Relaxed point defects in Lu3TaO7 (C2221)

Each is one defect in a periodic cell, named by the atoms that it adds and removes. Nearby atoms may have rearranged, and its site needn't be the most stable one. Unless it was free, the lattice is the bulk crystal's, which may come from another functional.

Mo in place of one Lu atom (Lu17MoO42Ta6, charge +3), loosely relaxed in r2SCAN:
66
Lattice="3.7185 -5.1629 -7.3055 3.7185 5.1629 -7.3055 7.437 0 7.3055" pbc="T T T"
Lu 7.208 -0.25 -11.154
Lu 5.462 -2.447 -9.151
Lu 5.691 2.819 -9.181
O 7.359 -1.24 -9.118
O 11.145 -0.8 -9.136
O 7.767 2.01 -9.101
O 10.08 1.572 -7.766
O 5.282 1.214 -7.656
O 5.806 -3.832 -7.414
Ta 11.252 -0.109 -7.28
Ta 3.78 -0.022 -7.314
O 9.504 -1.039 -7.053
Lu 7.247 -0.224 -7.084
O 6.013 3.842 -7.04
O 5.205 -1.31 -6.872
O 3.658 3.665 -5.635
Lu 9.163 -2.729 -5.501
O 11.138 0.741 -5.501
O 3.784 0.756 -5.508
O 7.456 1.339 -5.516
Lu 9.45 2.325 -5.457
Lu 5.455 2.418 -5.521
O 3.755 -3.889 -5.416
Lu 5.654 -2.8 -5.297
O 7.372 -1.466 -5.292
O 2.617 -1.429 -4.087
O 12.669 -1.306 -3.967
O 9.853 -1.408 -3.911
O 8.849 3.807 -3.949
O 5.809 4.033 -3.912
Ta 7.427 5.113 -3.651
Ta 11.169 -0.031 -3.648
Ta 3.717 0.051 -3.636
O 8.977 -3.96 -3.46
Lu 7.266 0.084 -3.547
O 5.301 1.308 -3.483
O 2.343 1.375 -3.465
O 9.68 1.248 -3.411
O 12.716 1.24 -3.392
O 5.329 -1.285 -3.348
O 6.283 -3.666 -3.105
O 11.209 -3.769 -1.926
Lu 9.494 -2.494 -1.863
O 11.139 3.775 -1.867
O 7.469 -1.447 -1.819
O 11.257 -0.803 -1.822
O 3.251 -0.38 -1.834
Lu 9.15 2.675 -1.809
Lu 5.649 2.827 -1.828
Mo 5.675 -2.436 -1.716
O 7.373 1.407 -1.725
O 9.696 1.206 -0.26
O 4.921 1.508 -0.254
O 9.101 -4.075 -0.23
O 5.242 -1.248 -0.205
Lu 0.152 0.062 -0.06
Lu 7.712 -0.077 0.028
Ta 3.622 0.101 -0.033
O 9.694 -1.345 0.185
O 8.666 3.618 0.282
Lu 9.211 -2.819 1.787
O 7.436 -1.491 1.836
O 7.392 1.283 1.778
Lu 9.412 2.289 1.83
O 3.627 0.735 1.866
Lu 7.141 -0.007 3.619

Mo in place of one Lu atom (Lu17MoO42Ta6, charge +1, atomic moments summing to 1.9 μB), loosely relaxed in r2SCAN:
66
Lattice="3.7185 -5.1629 -7.3055 3.7185 5.1629 -7.3055 7.437 0 7.3055" pbc="T T T"
Lu 7.212 0.006 -10.947
O 11.124 -0.753 -9.153
O 7.462 1.424 -9.214
Lu 5.726 2.747 -9.215
Lu 5.445 -2.419 -9.067
O 7.397 -1.369 -9.131
O 5.125 1.331 -7.638
O 5.923 -3.917 -7.484
O 9.482 1.25 -7.432
Ta 3.769 -0.005 -7.302
Lu 7.592 -0.028 -7.274
Ta 11.067 -0.004 -7.313
O 9.503 -1.28 -7.16
O 5.899 3.927 -7.122
O 5.156 -1.301 -6.956
O 3.681 3.806 -5.818
O 3.8 -3.901 -5.591
Lu 5.424 2.434 -5.551
Lu 9.2 -2.754 -5.532
O 11.141 0.724 -5.474
O 3.697 0.798 -5.477
Lu 5.745 -2.755 -5.397
O 7.461 -1.431 -5.401
O 7.374 1.362 -5.432
Lu 9.426 2.339 -5.382
O 2.374 -1.389 -4.038
O 9.919 -1.388 -3.994
O 5.969 3.942 -4.007
O 5.198 -1.261 -3.853
O 12.797 -1.293 -3.837
O 8.976 3.851 -3.831
Ta 3.633 -0.002 -3.659
Lu 7.068 0.016 -3.636
Ta 11.195 -0.01 -3.64
O 9.09 -3.939 -3.46
O 12.763 1.263 -3.523
O 5.147 1.325 -3.447
O 6.225 -3.742 -3.294
O 2.123 1.202 -3.328
O 9.939 1.365 -3.242
Lu 9.416 -2.423 -1.876
O 7.455 1.475 -1.876
Lu 5.705 2.8 -1.896
O 7.445 -1.316 -1.835
O 3.707 -0.753 -1.827
O 11.211 -0.799 -1.815
Lu 5.458 -2.423 -1.739
Lu 9.175 2.812 -1.737
O 11.24 3.924 -1.744
O 11.115 -3.765 -1.38
O 8.541 -3.738 -0.392
O 5.129 1.311 -0.362
O 9.658 1.279 -0.226
Lu 7.758 0.027 -0.051
Mo 0.5 0.019 0.007
Ta 3.826 -0.005 0.001
O 9.652 -1.272 0.189
O 8.588 3.755 0.348
O 5.049 -1.388 0.371
Lu 9.167 -2.822 1.692
O 7.443 -1.48 1.822
O 3.764 0.773 1.82
O 7.46 1.308 1.784
Lu 9.397 2.421 1.835
Lu 7.271 -0.079 3.558
Ta 3.744 0.005 3.647

Mo in place of one Lu atom (Lu17MoO42Ta6, charge -1, atomic moments summing to 1.9 μB), loosely relaxed in r2SCAN:
66
Lattice="3.7185 -5.1629 -7.3055 3.7185 5.1629 -7.3055 7.437 0 7.3055" pbc="T T T"
Lu 7.243 0 -11.011
Ta 11.063 0.094 -10.814
O 7.444 -1.343 -9.151
Lu 5.81 2.787 -9.188
Lu 5.453 -2.416 -9.109
O 7.597 1.503 -9.061
O 5.124 1.318 -7.69
O 5.834 -3.875 -7.478
Ta 11.158 0.096 -7.479
O 9.625 1.421 -7.439
Ta 3.752 0.022 -7.329
Lu 7.678 0 -7.285
O 9.581 -1.182 -7.133
O 5.866 3.882 -7.096
O 5.064 -1.335 -7.017
O 3.637 -3.84 -5.58
Lu 5.626 -2.785 -5.49
Lu 9.129 -2.72 -5.55
O 7.368 -1.451 -5.509
O 3.802 0.717 -5.486
O 11.138 0.723 -5.529
Lu 5.496 2.397 -5.504
O 7.365 -4.322 -5.403
O 7.458 1.289 -5.437
O 3.743 3.705 -5.437
Lu 9.401 2.433 -5.333
O 2.497 -1.425 -4.029
O 12.646 -1.312 -3.873
O 9.671 -1.247 -3.942
O 6.148 3.753 -3.93
O 8.953 3.957 -3.792
O 5.315 -1.426 -3.669
Ta 11.157 0.007 -3.711
O 5.58 -4.081 -3.615
Lu 7.154 -0.108 -3.63
Ta 3.732 -0.038 -3.613
O 8.94 -3.839 -3.482
O 5.31 1.199 -3.464
O 12.752 1.246 -3.454
O 2.387 1.322 -3.384
O 9.928 1.416 -3.295
Mo 5.792 -2.904 -1.99
O 11.146 -3.72 -1.885
Lu 9.444 -2.383 -1.879
O 11.156 -0.754 -1.852
Lu 5.733 2.697 -1.882
O 11.207 3.813 -1.868
O 7.34 -1.512 -1.762
O 3.587 -0.573 -1.781
O 7.484 1.314 -1.827
O 7.471 4.179 -1.818
Lu 9.197 2.756 -1.749
O 8.886 -3.819 -0.306
O 5.09 1.345 -0.272
O 9.626 1.294 -0.152
Lu 0.226 -0.014 -0.031
Lu 7.672 -0.009 0.036
Ta 3.721 -0.001 0.085
O 9.596 -1.25 0.169
O 8.816 3.898 0.304
O 4.955 -1.282 0.572
Lu 9.146 -2.79 1.746
O 7.413 1.365 1.81
Lu 9.432 2.416 1.85
O 7.442 -1.425 1.864
Lu 7.109 0.012 3.64

Mo in place of one Lu atom (Lu17MoO42Ta6, charge -3), loosely relaxed in r2SCAN:
66
Lattice="3.7185 -5.1629 -7.3055 3.7185 5.1629 -7.3055 7.437 0 7.3055" pbc="T T T"
Lu 7.424 -0.01 -10.974
Lu 5.432 -2.438 -9.124
O 7.405 -1.364 -9.074
Lu 5.894 2.761 -9.114
O 7.679 1.425 -9.049
Ta 11.077 0.211 -7.559
O 5.155 1.266 -7.639
O 5.981 -3.898 -7.544
Lu 7.71 0.025 -7.251
Lu 14.594 0.006 -7.322
O 9.49 1.437 -7.208
O 9.626 -1.159 -7.095
O 4.883 -1.435 -7.036
O 6.313 3.659 -6.97
Lu 5.642 -2.804 -5.571
O 7.378 -1.449 -5.556
O 3.655 -3.849 -5.53
Lu 9.139 -2.706 -5.516
O 3.726 0.791 -5.495
O 11.235 0.755 -5.544
O 3.751 3.726 -5.538
Lu 5.456 2.423 -5.42
O 7.427 1.329 -5.327
Lu 9.392 2.535 -5.275
O 5.199 -1.173 -4.093
O 9.705 -1.209 -3.957
O 2.449 -1.427 -3.916
O 12.679 -1.298 -3.903
O 5.885 3.924 -3.817
O 8.948 4.006 -3.759
Lu 7.06 -0.086 -3.662
Ta 11.21 0.029 -3.743
O 5.634 -3.851 -3.638
Ta 3.703 -0.022 -3.629
O 8.999 -3.804 -3.516
Ta 7.307 -4.981 -3.393
O 12.799 1.236 -3.385
O 2.244 1.306 -3.448
O 5.224 1.306 -3.395
O 9.98 1.466 -3.348
O 11.114 -3.7 -1.858
Lu 9.39 -2.391 -1.863
O 7.264 -1.617 -1.9
O 11.136 -0.717 -1.866
Mo 6.062 -3.224 -1.813
O 3.69 -0.556 -1.784
O 7.469 1.261 -1.849
Lu 9.214 2.732 -1.778
Lu 5.731 2.758 -1.822
O 11.264 3.814 -1.808
O 7.523 4.12 -1.804
O 9.047 -3.835 -0.209
O 9.65 1.334 -0.192
O 5.159 1.417 -0.217
Ta 11.129 0.033 -0.034
Lu 7.406 -0.054 0.069
Ta 3.791 0 0.108
O 9.473 -1.201 0.156
O 8.98 3.966 0.193
O 5.386 -1.044 0.472
Lu 9.174 -2.761 1.813
O 7.416 1.368 1.781
Lu 9.422 2.424 1.795
O 3.667 0.788 1.916
O 7.487 -1.432 2
Lu 7.179 0.043 3.683

Mo in place of one Lu atom (Lu17MoO42Ta6, charge -2, atomic moments summing to 0.8 μB), loosely relaxed in r2SCAN:
66
Lattice="3.7185 -5.1629 -7.3055 3.7185 5.1629 -7.3055 7.437 0 7.3055" pbc="T T T"
Lu 7.361 -0.014 -10.994
Lu 5.455 -2.433 -9.127
O 7.422 -1.349 -9.095
O 7.696 1.447 -9.072
Lu 5.894 2.761 -9.109
O 6.042 -3.865 -7.558
O 5.256 1.221 -7.605
Ta 11.071 0.174 -7.501
Lu 14.561 0.004 -7.323
Lu 7.634 0.035 -7.249
O 9.479 1.404 -7.244
O 9.612 -1.159 -7.096
O 4.898 -1.44 -7.035
O 6.264 3.696 -6.978
O 3.64 -3.842 -5.556
Lu 5.644 -2.808 -5.57
Lu 9.136 -2.7 -5.504
O 7.375 -1.448 -5.548
O 3.739 0.786 -5.487
O 11.219 0.777 -5.532
O 3.747 3.732 -5.532
Lu 5.464 2.421 -5.425
O 7.43 1.327 -5.334
Lu 9.393 2.509 -5.285
O 5.197 -1.207 -4.064
O 2.429 -1.424 -3.915
O 12.683 -1.296 -3.904
O 9.714 -1.21 -3.942
O 5.964 3.889 -3.846
O 8.95 4.001 -3.766
Lu 7.056 -0.083 -3.674
Ta 11.216 0.044 -3.726
O 5.634 -3.915 -3.638
Ta 3.703 -0.034 -3.631
O 8.978 -3.797 -3.467
Ta 7.337 -5.007 -3.447
O 12.807 1.239 -3.387
O 2.229 1.288 -3.446
O 5.221 1.294 -3.392
O 9.983 1.469 -3.334
Lu 9.447 -2.323 -1.866
O 7.259 -1.645 -1.896
O 11.163 -0.706 -1.861
O 11.117 -3.685 -1.824
Mo 6.04 -3.193 -1.838
O 3.702 -0.575 -1.789
O 7.482 1.252 -1.846
Lu 5.727 2.735 -1.824
Lu 9.187 2.736 -1.787
O 11.251 3.821 -1.795
O 7.478 4.156 -1.802
O 8.96 -3.808 -0.259
O 5.233 1.368 -0.203
O 9.74 1.393 -0.206
Ta 11.155 0.047 -0.023
Ta 3.789 -0.011 0.09
Lu 7.328 -0.044 0.091
O 9.489 -1.168 0.153
O 8.922 3.973 0.226
O 5.348 -1.105 0.465
Lu 9.165 -2.726 1.791
O 7.415 1.374 1.796
Lu 9.428 2.412 1.807
O 3.69 0.793 1.91
O 7.472 -1.417 1.988
Lu 7.194 0.045 3.697

Mo in place of one Lu atom (Lu17MoO42Ta6, atomic moments summing to 2.8 μB), loosely relaxed in r2SCAN:
66
Lattice="3.7185 -5.1629 -7.3055 3.7185 5.1629 -7.3055 7.437 0 7.3055" pbc="T T T"
Lu 7.172 -0.074 -10.999
O 7.563 1.496 -9.17
Lu 5.781 2.753 -9.204
Lu 5.437 -2.438 -9.074
O 7.396 -1.337 -9.112
O 11.16 -0.795 -9.14
O 5.195 1.257 -7.646
O 9.596 1.303 -7.494
O 5.89 -3.862 -7.449
Ta 3.746 0.001 -7.319
Ta 11.166 -0.01 -7.328
Lu 7.659 0.061 -7.315
O 9.561 -1.23 -7.121
O 5.941 3.861 -7.065
O 4.983 -1.383 -6.896
O 3.728 -3.862 -5.471
Lu 9.14 -2.739 -5.54
O 3.732 0.785 -5.497
O 11.152 0.754 -5.493
O 7.44 1.367 -5.45
Lu 5.445 2.402 -5.516
O 3.696 3.705 -5.522
Lu 5.683 -2.755 -5.37
O 7.388 -1.421 -5.442
Lu 9.437 2.403 -5.446
O 2.464 -1.405 -4.068
O 9.821 -1.34 -3.987
O 5.966 3.914 -3.953
O 12.701 -1.285 -3.864
O 8.955 3.88 -3.863
Ta 3.671 0.005 -3.666
Ta 11.156 0.005 -3.663
Ta 7.433 5.156 -3.662
O 5.241 -1.304 -3.643
Lu 7.119 -0.005 -3.607
O 9.009 -3.902 -3.486
O 5.228 1.294 -3.466
O 12.726 1.259 -3.458
O 2.243 1.308 -3.412
O 9.84 1.355 -3.318
O 6.23 -3.758 -3.204
Lu 9.431 -2.399 -1.902
Lu 5.693 2.78 -1.867
O 11.142 -3.742 -1.798
Mo 5.588 -2.506 -1.754
O 7.451 -1.362 -1.826
O 11.191 -0.766 -1.833
O 3.418 -0.506 -1.831
O 7.428 1.441 -1.834
Lu 9.175 2.759 -1.776
O 11.196 3.802 -1.838
O 8.755 -3.824 -0.363
O 5.075 1.36 -0.302
O 9.634 1.277 -0.207
Lu 0.331 -0.014 -0.006
Ta 3.75 -0.001 -0.011
Lu 7.676 -0.025 -0.007
O 5.116 -1.346 0.181
O 9.606 -1.271 0.164
O 8.734 3.805 0.339
Lu 9.174 -2.787 1.727
O 7.446 -1.443 1.836
O 3.681 0.753 1.833
O 7.405 1.337 1.793
Lu 9.406 2.378 1.865
Lu 7.193 0.028 3.653

Mo in place of one Lu atom (Lu17MoO42Ta6, charge +2, atomic moments summing to 0.9 μB), loosely relaxed in r2SCAN:
66
Lattice="3.7185 -5.1629 -7.3055 3.7185 5.1629 -7.3055 7.437 0 7.3055" pbc="T T T"
Lu 7.187 -0.24 -11.158
Lu 5.696 2.84 -9.193
Lu 5.484 -2.455 -9.12
O 7.375 -1.215 -9.133
O 11.149 -0.818 -9.141
O 7.745 2.005 -9.041
O 5.25 1.241 -7.664
O 10.052 1.55 -7.675
O 5.824 -3.844 -7.42
Ta 11.235 -0.08 -7.287
Ta 3.774 -0.016 -7.328
O 9.502 -1.054 -7.061
Lu 7.275 -0.207 -7.103
O 5.961 3.873 -7.066
O 5.224 -1.29 -6.906
O 3.649 3.667 -5.632
Lu 9.168 -2.724 -5.514
O 3.778 0.736 -5.514
O 11.158 0.739 -5.487
O 7.446 1.342 -5.512
Lu 5.446 2.419 -5.541
Lu 9.449 2.366 -5.533
O 3.76 -3.869 -5.414
Lu 5.683 -2.797 -5.341
O 7.398 -1.459 -5.324
O 2.485 -1.377 -4.035
O 12.667 -1.305 -3.963
O 9.845 -1.401 -3.91
O 8.869 3.813 -3.944
O 5.826 4.016 -3.94
Ta 7.43 5.105 -3.66
Ta 3.735 0.022 -3.648
Ta 11.158 -0.018 -3.644
Lu 7.204 0.073 -3.572
O 5.298 -1.287 -3.536
O 5.304 1.327 -3.493
O 8.968 -3.953 -3.447
O 12.74 1.23 -3.383
O 9.723 1.269 -3.375
O 2.424 1.42 -3.431
O 6.249 -3.705 -3.164
O 11.214 -3.766 -1.94
Lu 9.497 -2.494 -1.861
O 11.127 3.784 -1.85
Mo 5.68 -2.499 -1.767
O 7.411 -1.455 -1.813
O 11.251 -0.816 -1.821
O 3.367 -0.412 -1.825
Lu 9.134 2.68 -1.789
Lu 5.65 2.825 -1.838
O 7.369 1.388 -1.734
O 4.919 1.52 -0.271
O 9.095 -4.066 -0.241
O 9.682 1.204 -0.25
Lu 0.206 0.067 -0.056
O 5.231 -1.243 0.035
Lu 7.677 -0.095 0.043
Ta 3.709 0.04 -0.011
O 9.686 -1.349 0.186
O 8.637 3.619 0.303
Lu 9.213 -2.82 1.8
O 7.389 1.27 1.792
Lu 9.401 2.292 1.848
O 7.457 -1.495 1.854
O 3.66 0.74 1.86
Lu 7.127 -0.042 3.62

Mo in place of one Lu atom (Lu17MoO42Ta6, charge +3), loosely relaxed in HSE06:
66
Lattice="3.7185 -5.1629 -7.3055 3.7185 5.1629 -7.3055 7.437 0 7.3055" pbc="T T T"
Lu 7.195 -0.252 -11.167
Lu 5.684 2.816 -9.185
Lu 5.458 -2.441 -9.145
O 7.362 -1.234 -9.127
O 11.15 -0.789 -9.134
O 7.777 2.013 -9.074
O 10.086 1.573 -7.783
O 5.276 1.209 -7.652
O 5.817 -3.842 -7.416
Ta 11.256 -0.108 -7.282
Ta 3.777 -0.026 -7.315
O 9.508 -1.031 -7.062
Lu 7.241 -0.234 -7.09
O 6.036 3.834 -7.037
O 5.188 -1.32 -6.892
O 3.664 3.659 -5.638
Lu 9.164 -2.722 -5.502
O 3.788 0.729 -5.506
O 11.131 0.736 -5.507
O 7.464 1.33 -5.518
Lu 9.45 2.342 -5.464
Lu 5.461 2.412 -5.52
O 3.755 -3.889 -5.419
Lu 5.652 -2.792 -5.295
O 7.367 -1.468 -5.299
O 2.62 -1.425 -4.075
O 12.658 -1.304 -3.971
O 9.844 -1.392 -3.907
O 8.839 3.815 -3.948
O 5.823 4.027 -3.906
Ta 11.166 -0.025 -3.652
Ta 3.72 0.05 -3.633
Ta 7.426 5.117 -3.648
O 8.97 -3.959 -3.464
Lu 7.265 0.07 -3.547
O 5.299 1.295 -3.485
O 2.363 1.379 -3.462
O 12.711 1.237 -3.397
O 9.702 1.26 -3.412
O 5.319 -1.299 -3.336
O 6.279 -3.668 -3.1
O 11.205 -3.763 -1.923
Lu 9.481 -2.493 -1.86
O 11.143 3.786 -1.859
O 7.462 -1.443 -1.812
O 11.251 -0.78 -1.828
O 3.259 -0.371 -1.829
Lu 9.155 2.672 -1.808
Lu 5.65 2.817 -1.825
Mo 5.674 -2.443 -1.713
O 7.381 1.41 -1.735
O 9.704 1.209 -0.252
O 9.085 -4.072 -0.231
O 5.241 -1.26 -0.211
O 4.938 1.488 -0.243
Lu 0.15 0.066 -0.056
Lu 7.7 -0.071 0.025
Ta 3.621 0.103 -0.03
O 9.695 -1.338 0.18
O 8.661 3.626 0.286
Lu 9.212 -2.81 1.788
O 7.436 -1.486 1.837
O 7.394 1.285 1.784
Lu 9.413 2.286 1.828
O 3.622 0.723 1.87
Lu 7.135 -0.007 3.616

Mo in place of one Lu atom (Lu17MoO42Ta6, charge +2, atomic moments summing to 0.9 μB), loosely relaxed in HSE06:
66
Lattice="3.7185 -5.1629 -7.3055 3.7185 5.1629 -7.3055 7.437 0 7.3055" pbc="T T T"
Lu 7.183 -0.238 -11.161
Lu 5.693 2.838 -9.192
Lu 5.483 -2.456 -9.119
O 7.376 -1.208 -9.132
O 11.151 -0.8 -9.14
O 7.768 2.001 -9.035
O 5.248 1.236 -7.66
O 10.052 1.556 -7.683
O 5.833 -3.851 -7.418
Ta 11.233 -0.075 -7.289
Ta 3.774 -0.018 -7.327
O 9.506 -1.049 -7.066
Lu 7.277 -0.211 -7.101
O 5.972 3.87 -7.068
O 5.21 -1.295 -6.913
O 3.652 3.666 -5.631
Lu 9.173 -2.718 -5.513
O 3.78 0.718 -5.512
O 11.156 0.727 -5.49
O 7.445 1.333 -5.509
Lu 5.45 2.421 -5.539
Lu 9.443 2.373 -5.539
O 3.754 -3.872 -5.416
Lu 5.676 -2.794 -5.336
O 7.395 -1.464 -5.327
O 2.492 -1.374 -4.029
O 12.664 -1.301 -3.962
O 9.847 -1.394 -3.905
O 8.863 3.818 -3.94
O 5.842 4.015 -3.935
Ta 7.434 5.106 -3.658
Ta 3.735 0.022 -3.647
Ta 11.16 -0.017 -3.646
Lu 7.198 0.062 -3.57
O 5.287 -1.296 -3.522
O 5.296 1.32 -3.493
O 8.965 -3.955 -3.449
O 12.736 1.229 -3.388
O 9.736 1.271 -3.383
O 2.426 1.414 -3.436
O 6.253 -3.699 -3.161
O 11.212 -3.759 -1.934
Lu 9.49 -2.497 -1.858
Mo 5.683 -2.508 -1.77
O 7.395 -1.459 -1.807
O 11.248 -0.796 -1.823
O 3.375 -0.404 -1.824
Lu 9.142 2.675 -1.791
Lu 5.652 2.821 -1.839
O 11.133 3.788 -1.85
O 7.373 1.391 -1.739
O 4.918 1.515 -0.266
O 9.083 -4.067 -0.238
O 9.692 1.206 -0.245
Lu 0.209 0.067 -0.055
O 5.222 -1.247 0.021
Lu 7.669 -0.091 0.042
Ta 3.709 0.038 -0.01
O 9.687 -1.34 0.18
O 8.625 3.623 0.298
Lu 9.211 -2.811 1.798
O 7.391 1.269 1.793
Lu 9.401 2.296 1.845
O 7.452 -1.492 1.854
O 3.663 0.723 1.861
Lu 7.13 -0.036 3.621

Mo in place of one Lu atom (Lu17MoO42Ta6, charge +1, atomic moments summing to 1.9 μB), loosely relaxed in HSE06:
66
Lattice="3.7185 -5.1629 -7.3055 3.7185 5.1629 -7.3055 7.437 0 7.3055" pbc="T T T"
Lu 7.181 -0.109 -11.037
Ta 11.108 0.035 -10.918
O 7.566 1.555 -9.169
Lu 5.732 2.728 -9.209
Lu 5.428 -2.393 -9.071
O 7.399 -1.3 -9.119
O 11.15 -0.789 -9.133
O 5.17 1.236 -7.631
O 9.665 1.403 -7.63
O 5.935 -3.922 -7.547
Ta 11.18 0.009 -7.322
Lu 7.694 0.082 -7.341
O 9.572 -1.178 -7.118
O 5.951 3.864 -7.117
O 4.921 -1.443 -6.941
O 3.751 -3.871 -5.477
Lu 9.143 -2.7 -5.538
O 7.379 -1.416 -5.526
O 3.74 0.709 -5.471
O 11.108 0.755 -5.504
O 7.469 1.378 -5.48
Lu 5.456 2.404 -5.526
O 3.686 3.68 -5.541
Lu 5.686 -2.748 -5.404
Lu 9.441 2.432 -5.443
O 2.477 -1.383 -4.001
O 9.71 -1.267 -3.95
O 12.651 -1.315 -3.868
O 8.885 3.903 -3.875
O 5.913 3.974 -3.943
O 5.322 -1.343 -3.695
Ta 11.13 0.013 -3.665
Ta 3.731 -0.007 -3.64
Lu 7.203 -0.029 -3.641
O 8.948 -3.873 -3.486
O 12.717 1.234 -3.478
O 5.294 1.265 -3.491
O 2.433 1.303 -3.262
O 9.864 1.391 -3.32
O 6.211 -3.695 -3.1
O 11.146 -3.719 -1.856
Lu 9.404 -2.404 -1.876
Lu 5.688 2.77 -1.878
Mo 5.45 -2.367 -1.772
O 7.349 -1.413 -1.799
O 3.81 -0.837 -1.814
O 11.155 -0.73 -1.839
O 7.424 1.411 -1.817
Lu 9.151 2.74 -1.756
O 11.161 3.811 -1.831
O 8.847 -3.874 -0.317
O 5.025 1.385 -0.302
O 9.637 1.277 -0.174
Lu 7.623 -0.052 0.018
Lu 0.284 0.002 -0.038
Ta 3.742 0.004 -0.004
Ta 11.155 -0.011 -0.008
O 5.222 -1.304 0.177
O 9.566 -1.265 0.157
O 8.7 3.792 0.349
Lu 9.195 -2.766 1.759
O 3.656 0.707 1.839
O 7.394 1.333 1.827
O 7.458 -1.442 1.892
Lu 9.398 2.359 1.869
Lu 7.102 0.005 3.657

Mo in place of one Lu atom (Lu17MoO42Ta6, atomic moments summing to 2.8 μB), loosely relaxed in HSE06:
66
Lattice="3.7185 -5.1629 -7.3055 3.7185 5.1629 -7.3055 7.437 0 7.3055" pbc="T T T"
Lu 7.174 -0.06 -11.004
O 7.568 1.5 -9.168
Lu 5.778 2.753 -9.2
Lu 5.44 -2.439 -9.076
O 7.398 -1.327 -9.116
O 11.159 -0.775 -9.139
O 5.185 1.254 -7.642
O 9.605 1.306 -7.503
O 5.898 -3.862 -7.447
Ta 3.744 -0.002 -7.315
Ta 11.167 -0.011 -7.324
Lu 7.662 0.06 -7.312
O 9.569 -1.227 -7.125
O 5.946 3.862 -7.066
O 4.977 -1.383 -6.902
O 3.725 -3.859 -5.477
Lu 9.145 -2.735 -5.54
O 11.153 0.74 -5.494
O 3.732 0.766 -5.496
Lu 5.443 2.402 -5.515
O 3.698 3.704 -5.52
Lu 5.682 -2.755 -5.366
O 7.39 -1.425 -5.444
O 7.439 1.362 -5.449
Lu 9.434 2.407 -5.45
O 2.47 -1.402 -4.059
O 9.827 -1.337 -3.982
O 12.7 -1.279 -3.861
O 5.984 3.909 -3.947
O 8.947 3.882 -3.863
Ta 3.671 0.004 -3.666
Ta 11.156 0.006 -3.662
Ta 7.433 5.158 -3.66
O 5.236 -1.304 -3.635
Lu 7.118 -0.012 -3.608
O 9.002 -3.902 -3.486
O 5.222 1.289 -3.464
O 12.718 1.26 -3.457
O 2.251 1.306 -3.415
O 9.842 1.349 -3.328
O 6.224 -3.757 -3.219
Lu 9.422 -2.399 -1.899
Lu 5.694 2.775 -1.864
O 11.141 -3.736 -1.798
Mo 5.591 -2.518 -1.761
O 7.433 -1.365 -1.818
O 11.189 -0.75 -1.832
O 3.426 -0.495 -1.83
O 7.426 1.438 -1.834
Lu 9.174 2.75 -1.781
O 11.191 3.808 -1.836
O 8.748 -3.824 -0.356
O 5.071 1.355 -0.298
O 9.642 1.275 -0.206
Lu 0.336 -0.012 -0.002
Ta 3.749 -0.001 -0.009
Lu 7.677 -0.022 -0.003
O 5.107 -1.352 0.165
O 9.606 -1.268 0.161
O 8.734 3.807 0.33
Lu 9.177 -2.78 1.732
O 7.444 -1.445 1.834
O 3.687 0.734 1.834
O 7.408 1.337 1.797
Lu 9.408 2.38 1.864
Lu 7.193 0.03 3.651

Mo in place of one Lu atom (Lu17MoO42Ta6, charge -1, atomic moments summing to 1.9 μB), relaxed in HSE06:
66
Lattice="3.7185 -5.1629 -7.3055 3.7185 5.1629 -7.3055 7.437 0 7.3055" pbc="T T T"
Lu 7.246 0.003 -11.007
Ta 11.068 0.096 -10.811
O 7.439 -1.343 -9.153
Lu 5.813 2.778 -9.185
Lu 5.451 -2.426 -9.109
O 7.605 1.49 -9.073
O 5.122 1.314 -7.673
O 5.843 -3.879 -7.475
Ta 11.156 0.092 -7.471
O 9.633 1.407 -7.442
Ta 3.749 0.02 -7.326
Lu 7.681 0.004 -7.289
O 9.583 -1.185 -7.136
O 5.88 3.881 -7.097
O 5.047 -1.342 -7.017
O 3.648 -3.846 -5.574
Lu 5.633 -2.779 -5.485
Lu 9.129 -2.717 -5.547
O 7.372 -1.452 -5.507
O 3.793 0.7 -5.485
O 11.145 0.707 -5.528
Lu 5.49 2.402 -5.5
O 7.369 -4.346 -5.404
O 7.453 1.289 -5.437
O 3.738 3.704 -5.441
Lu 9.398 2.437 -5.344
O 2.511 -1.433 -4.021
O 12.638 -1.309 -3.869
O 9.683 -1.241 -3.939
O 6.154 3.766 -3.927
O 8.947 3.963 -3.797
O 5.308 -1.419 -3.667
Ta 11.16 0.011 -3.706
O 5.616 -4.062 -3.597
Lu 7.15 -0.109 -3.628
Ta 3.732 -0.04 -3.616
O 8.93 -3.836 -3.481
O 5.297 1.203 -3.465
O 12.753 1.241 -3.456
O 2.384 1.312 -3.392
O 9.935 1.419 -3.306
Mo 5.795 -2.893 -1.981
O 11.141 -3.72 -1.882
Lu 9.431 -2.383 -1.878
Lu 5.726 2.698 -1.883
O 11.204 3.813 -1.863
O 7.347 -1.496 -1.766
O 11.152 -0.736 -1.849
O 3.596 -0.567 -1.783
O 7.475 1.326 -1.825
Lu 9.191 2.75 -1.755
O 7.467 4.198 -1.817
O 8.868 -3.819 -0.308
O 5.075 1.348 -0.27
O 9.633 1.293 -0.153
Lu 0.234 -0.017 -0.032
Lu 7.666 -0.017 0.03
Ta 3.722 -0.001 0.081
O 9.596 -1.247 0.167
O 8.801 3.899 0.301
O 4.974 -1.28 0.53
Lu 9.154 -2.788 1.748
O 7.408 1.358 1.813
O 7.444 -1.433 1.864
Lu 9.421 2.421 1.851
Lu 7.105 0.01 3.642
